Relaxed structures from a DFT study of V on Si's site at the Lomer edge dislocation in Si (Fd-3m)

They can include metastable forms and reference structures, such as a clean host or a free molecule. Learned potentials proposed many of the starting structures, and made any amorphous part.

The defect in the dipole's cell (Si559V, net moment 3 μB), relaxed in r2SCAN:
560
Lattice="19.118 -19.3038 -1.9265 19.1181 19.3038 1.9234 0 0 15.3992" pbc="T T T"
Si 19.186 -17.245 -0.002
Si 21.206 -15.862 -0.002
Si 17.374 -15.839 -0.002
Si 15.892 -11.671 -0.002
Si 19.625 -11.731 -0.002
Si 23.465 -11.726 -0.002
Si 12.114 -11.565 -0.003
Si 25.446 -10.362 -0.002
Si 14.04 -10.296 -0.003
Si 17.784 -10.305 -0.002
Si 21.549 -10.335 -0.002
Si 8.275 -6.471 -0.001
Si 12.116 -6.472 -0.002
Si 15.835 -6.298 -0.001
Si 19.559 -6.152 -0.002
Si 23.413 -6.139 -0.002
Si 27.359 -6.028 -0.002
Si 31.285 -6.043 -0.002
Si 10.197 -5.236 -0.001
Si 6.493 -5.021 -0.001
Si 13.902 -5.021 -0.001
Si 17.591 -4.8 -0.002
Si 21.429 -4.751 -0.002
Si 25.308 -4.714 -0.002
Si 33.342 -4.74 -0.002
Si 29.332 -4.582 -0.002
Si 9.013 -1.237 -0.001
Si 11.398 -1.24 0
Si 5.41 -0.762 0
Si 15.013 -0.753 -0.001
Si 1.538 -0.706 0
Si 18.951 -0.652 -0.001
Si 26.718 -0.728 -0.003
Si 35.901 -0.665 -0.003
Si 31.961 -0.559 -0.003
Si 23.141 -0.174 -0.003
Si 23.177 -1.846 1.836
Si 18.845 -18.59 1.924
Si 17.571 -14.481 1.922
Si 21.388 -14.491 1.922
Si 19.525 -13.1 1.922
Si 23.39 -13.129 1.922
Si 15.82 -12.986 1.923
Si 10.186 -9.022 1.919
Si 14.047 -9.008 1.921
Si 17.792 -8.963 1.921
Si 21.555 -8.939 1.92
Si 25.449 -8.925 1.922
Si 29.313 -8.925 1.923
Si 12.119 -7.752 1.921
Si 8.26 -7.748 1.923
Si 15.893 -7.617 1.921
Si 23.474 -7.551 1.918
Si 19.64 -7.534 1.916
Si 27.38 -7.479 1.921
Si 10.201 -3.99 1.924
Si 6.589 -3.718 1.924
Si 13.817 -3.717 1.923
Si 17.421 -3.434 1.916
Si 21.311 -3.31 1.874
Si 25.198 -3.317 1.928
Si 33.472 -3.344 1.924
Si 29.354 -3.149 1.947
Si 8.512 -2.474 1.922
Si 11.892 -2.475 1.925
Si 4.989 -2.097 1.925
Si 15.419 -2.093 1.923
Si 19.237 -2.019 1.911
Si 27.149 -1.954 1.943
Si 35.573 -2.02 1.923
Si 31.576 -1.905 1.928
Si 7.934 1.899 1.924
Si 12.445 1.896 1.923
Si 3.931 2.026 1.925
Si 16.44 2.028 1.923
Si 23.897 2.005 1.943
Si 20.271 2.084 1.924
Si 34.5 2.101 1.921
Si 27.561 2.384 1.897
Si 30.971 2.484 1.93
Si 10.188 3.112 1.924
Si 6.037 3.347 1.924
Si 14.335 3.346 1.924
Si 18.264 3.456 1.929
Si 25.591 3.605 1.901
Si 32.901 3.726 1.924
Si 29.234 3.949 1.898
Si 8.253 7.488 1.924
Si 12.127 7.485 1.925
Si 16.031 7.574 1.926
Si 19.868 7.571 1.925
Si 23.609 7.615 1.92
Si 27.359 7.724 1.915
Si 10.192 8.929 1.924
Si 14.054 8.936 1.925
Si 17.948 8.964 1.925
Si 21.721 8.982 1.922
Si 25.449 9.006 1.921
Si 29.295 8.995 1.918
Si 23.683 12.996 1.923
Si 16.114 13.138 1.924
Si 19.979 13.11 1.924
Si 18.115 14.499 1.924
Si 21.93 14.489 1.924
Si 22.058 3.509 1.96
Si 19.194 -17.245 3.848
Si 21.211 -15.861 3.848
Si 17.385 -15.837 3.848
Si 15.892 -11.671 3.847
Si 19.625 -11.73 3.846
Si 23.465 -11.725 3.846
Si 12.111 -11.572 3.839
Si 25.446 -10.362 3.846
Si 14.037 -10.3 3.843
Si 17.783 -10.305 3.844
Si 21.549 -10.334 3.844
Si 8.276 -6.474 3.849
Si 12.114 -6.478 3.848
Si 15.835 -6.3 3.845
Si 19.565 -6.142 3.824
Si 23.403 -6.148 3.843
Si 27.357 -6.035 3.849
Si 10.196 -5.238 3.848
Si 6.494 -5.022 3.848
Si 13.9 -5.024 3.847
Si 17.59 -4.798 3.84
Si 21.437 -4.732 3.807
Si 25.298 -4.733 3.842
Si 33.341 -4.74 3.849
Si 9.005 -1.241 3.849
Si 11.387 -1.243 3.85
Si 5.409 -0.762 3.85
Si 14.98 -0.763 3.848
Si 1.538 -0.706 3.85
Si 18.855 -0.697 3.846
Si 35.901 -0.664 3.847
Si 26.665 -0.572 3.836
Si 31.96 -0.546 3.848
Si 7.544 0.547 3.849
Si 12.843 0.547 3.848
Si 3.601 0.671 3.85
Si 16.785 0.674 3.847
Si 20.661 0.728 3.841
Si 34.091 0.767 3.848
Si 30.492 1.237 3.85
Si 10.189 4.574 3.849
Si 6.164 4.745 3.849
Si 14.212 4.743 3.85
Si 25.58 4.968 3.824
Si 33.009 5.027 3.847
Si 29.281 5.204 3.828
Si 8.227 6.039 3.849
Si 12.151 6.037 3.849
Si 23.676 6.3 3.843
Si 27.36 6.436 3.83
Si 31.206 6.45 3.835
Si 21.725 10.32 3.847
Si 25.455 10.292 3.846
Si 16.037 11.738 3.85
Si 19.88 11.742 3.848
Si 23.613 11.682 3.847
Si 22.12 15.846 3.849
Si 18.296 15.869 3.849
Si 20.311 17.253 3.848
Si 31.289 -6.051 3.857
Si 29.337 -4.598 3.861
Si 22.725 -0.667 3.852
Si 24.525 0.772 3.87
Si 28.11 1.219 3.855
Si 18.096 4.82 3.855
Si 21.894 4.849 3.876
Si 16.099 6.175 3.853
Si 19.951 6.219 3.86
Si 14.059 10.369 3.85
Si 17.953 10.353 3.85
Si 12.136 11.817 3.851
Si 18.847 -18.589 5.773
Si 17.576 -14.479 5.773
Si 21.39 -14.489 5.773
Si 19.528 -13.097 5.772
Si 23.391 -13.128 5.772
Si 15.825 -12.982 5.775
Si 10.182 -9.033 5.774
Si 14.043 -9.016 5.771
Si 17.794 -8.959 5.763
Si 21.55 -8.942 5.769
Si 25.446 -8.927 5.771
Si 29.312 -8.927 5.773
Si 12.115 -7.759 5.773
Si 8.263 -7.75 5.774
Si 15.889 -7.619 5.769
Si 23.468 -7.557 5.767
Si 19.641 -7.527 5.755
Si 27.377 -7.483 5.772
Si 10.193 -3.992 5.774
Si 6.584 -3.72 5.774
Si 13.804 -3.723 5.774
Si 17.392 -3.452 5.771
Si 21.219 -3.425 5.771
Si 25.164 -3.346 5.773
Si 33.464 -3.341 5.773
Si 29.317 -3.119 5.772
Si 8.506 -2.476 5.773
Si 11.883 -2.478 5.774
Si 4.986 -2.097 5.775
Si 15.4 -2.097 5.773
Si 19.2 -2.043 5.771
Si 23.061 -2.018 5.776
Si 35.569 -2.018 5.772
Si 27.058 -1.903 5.771
Si 31.567 -1.896 5.773
Si 7.935 1.898 5.774
Si 12.447 1.896 5.774
Si 3.934 2.026 5.774
Si 16.447 2.024 5.774
Si 20.302 2.058 5.772
Si 24.096 2.099 5.787
Si 34.517 2.103 5.772
Si 27.615 2.467 5.773
Si 30.996 2.477 5.772
Si 10.19 3.113 5.774
Si 6.04 3.347 5.774
Si 14.34 3.345 5.774
Si 18.286 3.442 5.774
Si 22.109 3.466 5.778
Si 25.695 3.713 5.777
Si 32.918 3.724 5.772
Si 29.301 3.984 5.771
Si 8.253 7.487 5.774
Si 12.127 7.485 5.774
Si 16.032 7.575 5.777
Si 19.867 7.579 5.782
Si 23.616 7.618 5.769
Si 27.363 7.723 5.759
Si 10.192 8.928 5.774
Si 14.054 8.936 5.776
Si 17.946 8.968 5.779
Si 21.724 8.982 5.771
Si 25.455 9.008 5.771
Si 29.297 8.994 5.763
Si 23.684 12.995 5.772
Si 16.114 13.14 5.774
Si 19.98 13.109 5.774
Si 18.116 14.498 5.774
Si 21.931 14.489 5.773
Si 19.194 -17.244 7.698
Si 21.211 -15.861 7.698
Si 17.385 -15.836 7.698
Si 15.899 -11.662 7.698
Si 19.625 -11.728 7.698
Si 23.463 -11.724 7.697
Si 12.114 -11.569 7.708
Si 25.444 -10.362 7.697
Si 14.04 -10.296 7.704
Si 17.792 -10.291 7.698
Si 21.547 -10.332 7.698
Si 8.273 -6.474 7.7
Si 12.108 -6.48 7.698
Si 15.825 -6.307 7.697
Si 19.533 -6.183 7.697
Si 23.395 -6.162 7.697
Si 27.351 -6.036 7.697
Si 31.277 -6.038 7.697
Si 10.192 -5.239 7.699
Si 6.491 -5.022 7.699
Si 13.892 -5.027 7.698
Si 17.577 -4.809 7.697
Si 21.396 -4.798 7.697
Si 25.289 -4.741 7.697
Si 33.336 -4.738 7.698
Si 29.316 -4.576 7.697
Si 9.003 -1.242 7.699
Si 11.385 -1.244 7.699
Si 5.409 -0.763 7.699
Si 14.976 -0.764 7.698
Si 1.538 -0.706 7.699
Si 18.849 -0.704 7.698
Si 22.723 -0.664 7.697
Si 35.902 -0.664 7.697
Si 26.665 -0.554 7.697
Si 31.961 -0.544 7.697
Si 7.544 0.547 7.699
Si 12.841 0.546 7.699
Si 3.601 0.671 7.699
Si 16.783 0.671 7.698
Si 20.657 0.716 7.698
Si 24.532 0.763 7.699
Si 34.094 0.769 7.697
Si 28.119 1.236 7.697
Si 30.501 1.243 7.698
Si 10.19 4.574 7.699
Si 6.165 4.746 7.699
Si 14.215 4.742 7.699
Si 18.107 4.811 7.698
Si 21.92 4.823 7.699
Si 25.603 5.025 7.698
Si 33.015 5.028 7.698
Si 29.306 5.232 7.697
Si 8.227 6.039 7.699
Si 12.153 6.036 7.699
Si 16.106 6.169 7.698
Si 19.968 6.203 7.699
Si 23.677 6.31 7.698
Si 27.387 6.468 7.698
Si 31.226 6.469 7.697
Si 21.729 10.317 7.698
Si 25.458 10.291 7.698
Si 14.06 10.367 7.702
Si 17.95 10.359 7.7
Si 16.034 11.741 7.7
Si 19.882 11.741 7.699
Si 23.616 11.681 7.697
Si 12.137 11.812 7.704
Si 22.118 15.846 7.698
Si 18.292 15.87 7.699
Si 20.308 17.253 7.698
Si 18.845 -18.59 9.623
Si 17.572 -14.479 9.623
Si 21.388 -14.489 9.623
Si 19.525 -13.098 9.623
Si 23.39 -13.128 9.622
Si 15.823 -12.98 9.622
Si 10.187 -9.021 9.63
Si 14.049 -9.007 9.627
Si 17.795 -8.958 9.633
Si 21.551 -8.942 9.625
Si 25.447 -8.927 9.624
Si 29.312 -8.928 9.621
Si 12.12 -7.751 9.628
Si 8.26 -7.748 9.626
Si 15.894 -7.614 9.628
Si 23.468 -7.556 9.627
Si 19.643 -7.527 9.64
Si 27.377 -7.483 9.622
Si 10.194 -3.992 9.624
Si 6.584 -3.72 9.624
Si 13.805 -3.723 9.623
Si 17.392 -3.452 9.624
Si 21.219 -3.425 9.624
Si 25.164 -3.346 9.622
Si 33.464 -3.34 9.622
Si 29.318 -3.119 9.622
Si 8.506 -2.475 9.624
Si 11.883 -2.477 9.624
Si 4.986 -2.097 9.624
Si 15.401 -2.097 9.623
Si 19.2 -2.043 9.626
Si 23.061 -2.018 9.618
Si 35.569 -2.019 9.621
Si 27.059 -1.903 9.623
Si 31.566 -1.896 9.621
Si 7.935 1.898 9.624
Si 12.447 1.896 9.624
Si 3.934 2.026 9.624
Si 16.447 2.024 9.623
Si 20.303 2.058 9.624
Si 24.096 2.099 9.61
Si 34.518 2.103 9.621
Si 27.615 2.468 9.622
Si 30.995 2.477 9.625
Si 10.19 3.112 9.624
Si 6.04 3.347 9.624
Si 14.34 3.345 9.624
Si 18.286 3.442 9.623
Si 22.109 3.466 9.62
Si 25.695 3.713 9.619
Si 32.918 3.724 9.623
Si 29.301 3.984 9.624
Si 8.252 7.487 9.624
Si 12.128 7.483 9.624
Si 16.034 7.572 9.622
Si 19.868 7.578 9.616
Si 23.616 7.618 9.626
Si 27.364 7.724 9.636
Si 10.192 8.926 9.624
Si 14.057 8.931 9.623
Si 17.947 8.967 9.62
Si 21.725 8.982 9.625
Si 25.456 9.008 9.625
Si 29.298 8.995 9.632
Si 23.682 12.994 9.623
Si 16.11 13.141 9.625
Si 19.978 13.109 9.623
Si 18.113 14.499 9.623
Si 21.929 14.489 9.623
Si 19.186 -17.244 11.548
Si 21.206 -15.862 11.547
Si 17.374 -15.838 11.548
Si 15.892 -11.67 11.55
Si 19.625 -11.73 11.549
Si 23.465 -11.725 11.548
Si 25.446 -10.362 11.549
Si 31.289 -6.052 11.537
Si 27.358 -6.035 11.546
Si 10.196 -5.236 11.55
Si 33.342 -4.742 11.545
Si 29.337 -4.599 11.534
Si 9.005 -1.241 11.549
Si 11.387 -1.243 11.549
Si 5.409 -0.762 11.549
Si 14.98 -0.762 11.549
Si 1.538 -0.706 11.549
Si 22.725 -0.667 11.542
Si 35.901 -0.664 11.546
Si 31.96 -0.546 11.547
Si 7.544 0.547 11.549
Si 12.843 0.547 11.549
Si 3.601 0.671 11.549
Si 16.785 0.674 11.55
Si 24.525 0.77 11.526
Si 34.091 0.768 11.545
Si 28.11 1.219 11.54
Si 30.492 1.237 11.546
Si 10.188 4.574 11.549
Si 6.163 4.746 11.549
Si 14.212 4.742 11.549
Si 18.097 4.819 11.543
Si 21.895 4.848 11.522
Si 33.012 5.03 11.545
Si 8.226 6.039 11.549
Si 12.151 6.036 11.549
Si 16.1 6.173 11.546
Si 19.951 6.218 11.538
Si 21.725 10.32 11.549
Si 25.455 10.292 11.55
Si 14.061 10.365 11.545
Si 17.953 10.352 11.548
Si 16.037 11.737 11.547
Si 19.88 11.742 11.548
Si 23.613 11.682 11.549
Si 12.138 11.811 11.543
Si 22.118 15.846 11.548
Si 18.292 15.87 11.548
Si 20.308 17.254 11.548
Si 12.114 -11.564 11.551
Si 14.04 -10.295 11.55
Si 17.784 -10.304 11.552
Si 21.549 -10.334 11.55
Si 8.275 -6.471 11.55
Si 12.117 -6.471 11.551
Si 15.837 -6.297 11.553
Si 19.566 -6.141 11.571
Si 23.404 -6.148 11.552
Si 6.493 -5.02 11.55
Si 13.902 -5.02 11.551
Si 17.592 -4.796 11.557
Si 21.438 -4.732 11.588
Si 25.298 -4.733 11.552
Si 18.855 -0.697 11.551
Si 26.666 -0.572 11.558
Si 20.661 0.728 11.555
Si 25.58 4.968 11.572
Si 29.283 5.206 11.566
Si 23.677 6.3 11.552
Si 27.361 6.436 11.565
Si 31.208 6.452 11.558
Si 29.355 -3.149 13.447
Si 22.059 3.507 13.439
Si 18.845 -18.59 13.473
Si 17.569 -14.482 13.473
Si 21.387 -14.491 13.472
Si 19.523 -13.101 13.473
Si 23.389 -13.13 13.472
Si 15.817 -12.987 13.473
Si 10.187 -9.019 13.474
Si 14.048 -9.007 13.474
Si 17.792 -8.962 13.475
Si 21.556 -8.939 13.475
Si 25.449 -8.925 13.473
Si 29.313 -8.926 13.472
Si 12.12 -7.751 13.474
Si 8.26 -7.747 13.474
Si 15.894 -7.616 13.475
Si 23.474 -7.551 13.476
Si 19.64 -7.534 13.479
Si 27.38 -7.479 13.473
Si 10.201 -3.989 13.474
Si 6.589 -3.717 13.475
Si 13.819 -3.714 13.475
Si 17.422 -3.432 13.481
Si 21.312 -3.31 13.521
Si 25.198 -3.317 13.466
Si 33.473 -3.345 13.471
Si 8.512 -2.473 13.475
Si 11.892 -2.475 13.474
Si 4.989 -2.096 13.474
Si 15.42 -2.091 13.475
Si 19.238 -2.018 13.486
Si 27.15 -1.954 13.452
Si 35.573 -2.02 13.471
Si 31.577 -1.906 13.466
Si 7.934 1.899 13.474
Si 12.445 1.896 13.475
Si 3.93 2.026 13.474
Si 16.44 2.027 13.474
Si 23.898 2.002 13.454
Si 20.271 2.084 13.473
Si 34.5 2.102 13.471
Si 27.562 2.385 13.497
Si 30.972 2.485 13.465
Si 10.188 3.112 13.474
Si 6.037 3.347 13.473
Si 14.335 3.345 13.474
Si 18.265 3.455 13.469
Si 25.591 3.604 13.495
Si 32.902 3.728 13.469
Si 29.235 3.95 13.496
Si 8.253 7.487 13.474
Si 12.127 7.485 13.473
Si 16.031 7.574 13.472
Si 19.868 7.572 13.472
Si 23.609 7.615 13.475
Si 27.359 7.725 13.48
Si 10.192 8.928 13.474
Si 14.054 8.936 13.472
Si 17.947 8.964 13.473
Si 21.72 8.982 13.474
Si 25.448 9.006 13.475
Si 29.295 8.995 13.477
Si 23.683 12.996 13.473
Si 16.114 13.138 13.472
Si 19.979 13.11 13.473
Si 18.115 14.499 13.473
Si 21.93 14.489 13.473
Si 23.177 -1.846 13.558
Si 7.546 0.547 15.399
Si 12.859 0.549 15.399
Si 3.602 0.671 15.399
Si 16.829 0.685 15.399
Si 20.78 0.792 15.398
Si 34.089 0.764 15.396
Si 28.147 1.086 15.396
Si 30.533 1.253 15.397
V 25.36 1.448 15.4
Si 10.188 4.575 15.399
Si 6.163 4.745 15.399
Si 14.21 4.744 15.399
Si 18.092 4.818 15.398
Si 21.896 4.822 15.398
Si 25.564 4.961 15.397
Si 33.006 5.025 15.397
Si 29.286 5.224 15.397
Si 8.226 6.039 15.399
Si 12.149 6.038 15.399
Si 16.097 6.176 15.399
Si 19.955 6.207 15.398
Si 23.662 6.295 15.397
Si 27.351 6.431 15.397
Si 31.213 6.46 15.397
Si 21.724 10.32 15.398
Si 25.454 10.293 15.398
Si 14.059 10.368 15.398
Si 17.953 10.352 15.398
Si 16.037 11.738 15.398
Si 19.879 11.742 15.398
Si 23.612 11.683 15.398
Si 12.136 11.816 15.397
Si 22.12 15.846 15.398
Si 18.296 15.87 15.398
Si 20.311 17.253 15.398
